Relaxed structures: P2/c NiWO4(120) on P63/mmc BaNiO3(10-10)

1 cell of NiWO4(120) on 2 of BaNiO3(10-10), with [001] along [0001]; the film is strained by +4.8% and −2.6% in the plane and −0.8% along its normal. The learned potential PET-MAD placed the film on the substrate, for up to three pairs of terminations. DFT then relaxed up to 6 Å on each side of the interface, with the rest of the substrate held and the rest of the film rigid, and the same atoms of each slab alone.

The interface (20 Ba, 36 Ni, 124 O and 16 W atoms), relaxed in r2SCAN+rVV10:
196
Lattice="4.7635 0 0 0 11.2311 0 0 0 57.6" pbc="T T F"
O 3.574 0.001 6.891
Ba 3.57 2.812 6.9
O 3.574 5.616 6.891
Ba 3.57 8.428 6.9
O 1.194 1.274 7.621
O 1.194 4.341 7.622
O 1.194 6.89 7.621
O 1.194 9.957 7.622
Ni 0.009 0.002 8.303
Ni 2.378 0.001 8.303
Ni 0.009 5.617 8.303
Ni 2.378 5.617 8.303
O 3.577 1.259 9.034
O 3.576 4.358 9.034
O 3.577 6.875 9.034
O 3.576 9.973 9.034
O 1.195 0.002 9.771
O 1.195 5.618 9.771
Ba 1.188 2.808 10.011
Ba 1.188 8.423 10.011
Ba 3.573 0 11.607
Ba 3.573 5.616 11.607
O 3.573 2.808 11.786
O 3.573 8.423 11.786
O 1.191 1.559 12.507
O 1.191 4.057 12.507
O 1.191 7.175 12.507
O 1.191 9.672 12.507
Ni 0 2.808 13.228
Ni 2.382 2.808 13.228
Ni 0 8.423 13.228
Ni 2.382 8.423 13.228
O 3.573 1.559 13.949
O 3.573 4.057 13.949
O 3.573 7.175 13.949
O 3.573 9.672 13.949
O 1.191 2.808 14.67
O 1.191 8.423 14.67
Ba 1.191 0 14.849
Ba 1.191 5.616 14.849
Ba 3.573 2.808 16.471
Ba 3.573 8.423 16.471
O 3.573 0 16.65
O 3.573 5.616 16.65
O 1.191 1.249 17.37
O 1.191 4.367 17.37
O 1.191 6.864 17.37
O 1.191 9.982 17.37
Ni 0 0 18.091
Ni 2.382 0 18.091
Ni 0 5.616 18.091
Ni 2.382 5.616 18.091
O 3.573 1.249 18.812
O 3.573 4.367 18.812
O 3.573 6.864 18.812
O 3.573 9.982 18.812
O 1.191 0 19.534
O 1.191 5.616 19.534
Ba 1.191 2.808 19.713
Ba 1.191 8.423 19.713
Ba 3.573 0 21.334
Ba 3.573 5.616 21.334
O 3.573 2.808 21.513
O 3.573 8.423 21.513
O 1.191 1.559 22.234
O 1.191 4.057 22.234
O 1.191 7.175 22.234
O 1.191 9.672 22.234
Ni 0 2.808 22.955
Ni 2.382 2.808 22.955
Ni 0 8.423 22.955
Ni 2.382 8.423 22.955
O 3.573 1.559 23.676
O 3.573 4.057 23.676
O 3.573 7.175 23.676
O 3.573 9.672 23.676
O 1.191 2.808 24.397
O 1.191 8.423 24.397
Ba 1.187 0.006 24.603
Ba 1.18 5.612 24.585
Ba 3.581 2.859 26.21
Ba 3.58 8.391 26.199
O 3.477 5.604 26.303
O 3.868 11.219 26.552
O 1.091 6.886 27.041
O 1.088 4.356 27.078
O 1.43 1.252 27.2
O 1.425 10.027 27.283
Ni 2.288 5.637 27.764
Ni 4.66 5.639 27.772
Ni 2.626 0.044 27.933
Ni 0.254 0.059 28.004
O 3.465 6.893 28.399
O 3.475 4.385 28.488
O 3.775 1.306 28.707
O 3.809 10.155 28.886
O 1.095 5.678 29.166
O 1.556 0.086 29.407
Ba 1.173 3.086 29.488
Ba 1.211 8.33 29.521
Ni 3.276 0.262 30.452
O 3.785 7.837 30.937
O 0.058 1.097 31.224
O 1.763 2.966 32.265
O 2.654 5.608 32.31
O 1.519 8.37 32.312
O 2.432 0.294 32.44
W 2.995 7.353 32.414
W 0.927 1.458 32.747
Ni 3.237 3.946 33.244
O 4.151 2.089 33.647
O 0.04 10.844 33.55
O 0.102 4.973 33.659
O 4.038 7.872 33.795
Ni 0.856 8.999 34.092
W 3.293 0.251 34.436
O 1.75 1.39 34.63
O 1.671 7.095 34.763
O 2.518 9.902 34.761
O 2.411 4.364 34.987
W 0.878 5.49 35.151
Ni 3.278 7.965 35.637
O 4.017 0.699 36.034
O 0.028 3.685 36.005
O 0.131 9.119 35.969
O 4.136 6.126 36.094
Ni 0.876 1.85 36.437
W 3.273 4.32 36.903
O 1.722 5.415 37.095
O 2.483 2.761 37.214
O 1.672 11.112 37.228
O 2.429 8.457 37.348
W 0.884 9.56 37.545
Ni 3.305 0.739 37.998
O 0.118 1.984 38.33
O 0.039 7.784 38.356
O 4.043 4.72 38.49
O 4.12 10.154 38.467
Ni 0.854 5.965 38.824
W 3.272 8.377 39.276
O 1.728 9.478 39.473
O 1.677 3.944 39.605
O 2.488 6.824 39.591
O 2.434 1.289 39.726
W 0.89 2.392 39.923
Ni 3.31 4.803 40.375
O 0.045 0.616 40.734
O 0.123 6.047 40.708
O 4.125 2.986 40.844
O 4.048 8.783 40.868
Ni 0.859 10.028 41.201
W 3.277 1.209 41.654
O 1.733 2.31 41.85
O 1.682 8.007 41.983
O 2.494 10.887 41.968
O 2.439 5.352 42.103
W 0.895 6.455 42.3
Ni 3.316 8.866 42.753
O 0.05 4.679 43.111
O 0.129 10.11 43.085
O 4.053 1.615 43.245
O 4.131 7.049 43.222
Ni 0.865 2.861 43.579
W 3.283 5.272 44.031
O 1.738 6.373 44.227
O 2.499 3.719 44.346
O 1.688 0.839 44.36
O 2.445 9.415 44.481
W 0.9 10.518 44.677
Ni 3.296 1.699 45.233
O 0.048 8.755 45.508
O 0.14 2.88 45.622
O 4.043 5.717 45.597
O 4.165 11.146 45.612
Ni 0.884 6.965 45.902
W 3.284 9.364 46.451
O 1.751 10.463 46.643
O 2.571 7.736 46.735
O 1.665 4.928 46.784
O 2.409 2.233 47.042
W 0.909 3.374 47.172
Ni 3.337 5.872 47.5
O 0.252 6.947 47.856
O 3.989 9.816 47.993
O 4.717 1.537 48.128
O 4.225 4.107 48.174
Ni 0.922 10.756 48.497
W 3.182 2.102 49.004
O 1.731 3.395 49.092
O 2.698 6.589 49.239
O 2.343 0.623 49.415
W 1.083 7.258 49.413
O 1.16 9.006 49.695
Ni 0.256 4.273 50.078
O 3.909 2.732 50.511
O 0.367 6.144 50.627

The strained slab of P2/c NiWO4(120) alone (16 Ni, 64 O and 16 W atoms), relaxed in r2SCAN+rVV10:
96
Lattice="4.7635 0 0 0 11.2311 0 0 0 33.6" pbc="T T F"
O 3.758 8.708 6.995
O 0.195 0.917 7.155
Ni 3.946 10.546 7.571
O 2.918 5.859 7.952
O 1.786 3.027 8.248
W 3.029 7.615 8.226
O 1.427 8.327 8.409
O 2.454 0.264 8.548
W 0.959 1.532 8.649
Ni 3.232 4.101 9.09
O 4.704 10.746 9.442
O 4.186 2.093 9.54
O 0.091 5.045 9.608
O 3.921 7.906 9.763
Ni 0.8 8.97 10.152
W 3.232 0.262 10.455
O 1.723 1.385 10.608
O 2.475 9.918 10.826
O 2.399 4.406 10.928
O 1.586 7.127 10.852
W 0.853 5.487 11.129
Ni 3.233 7.957 11.643
O 4.039 0.75 12.002
O 0.012 3.719 11.992
O 0.088 9.14 11.997
O 4.092 6.127 12.085
Ni 0.862 1.901 12.434
W 3.255 4.37 12.912
O 1.711 5.447 13.107
O 2.472 2.792 13.226
O 1.661 11.143 13.24
O 2.418 8.489 13.361
W 0.873 9.591 13.557
Ni 3.294 0.771 14.01
O 0.107 2.016 14.343
O 0.029 7.815 14.368
O 4.032 4.752 14.502
O 4.109 10.186 14.479
Ni 0.843 5.997 14.836
W 3.261 8.409 15.289
O 1.717 9.51 15.485
O 1.666 3.975 15.617
O 2.477 6.855 15.603
O 2.423 1.321 15.738
W 0.879 2.423 15.935
Ni 3.299 4.834 16.388
O 0.034 0.647 16.746
O 0.113 6.079 16.72
O 4.115 3.018 16.857
O 4.037 8.815 16.88
Ni 0.848 10.06 17.213
W 3.267 1.241 17.666
O 1.722 2.342 17.862
O 1.672 8.039 17.995
O 2.483 10.919 17.981
O 2.429 5.384 18.116
W 0.884 6.486 18.312
Ni 3.305 8.897 18.765
O 0.039 4.71 19.123
O 0.118 10.142 19.098
O 4.12 7.081 19.234
O 4.043 1.646 19.257
Ni 0.854 2.892 19.591
W 3.272 5.304 20.043
O 1.728 6.405 20.24
O 1.677 0.87 20.372
O 2.488 3.751 20.358
O 2.434 9.447 20.493
W 0.89 10.549 20.69
Ni 3.285 1.73 21.245
O 0.038 8.786 21.521
O 0.129 2.912 21.634
O 4.033 5.749 21.609
O 4.154 11.178 21.625
Ni 0.873 6.997 21.914
W 3.274 9.396 22.464
O 2.56 7.768 22.748
O 1.74 10.495 22.656
O 1.654 4.96 22.796
O 2.398 2.265 23.054
W 0.898 3.406 23.184
Ni 3.326 5.904 23.512
O 0.241 6.979 23.869
O 3.978 9.848 24.006
O 4.706 1.569 24.14
O 4.214 4.139 24.186
Ni 0.911 10.788 24.509
W 3.171 2.134 25.017
O 1.72 3.427 25.104
O 2.688 6.621 25.251
O 2.332 0.655 25.427
W 1.073 7.29 25.426
O 1.149 9.038 25.707
Ni 0.245 4.305 26.09
O 3.898 2.764 26.523
O 0.356 6.176 26.64
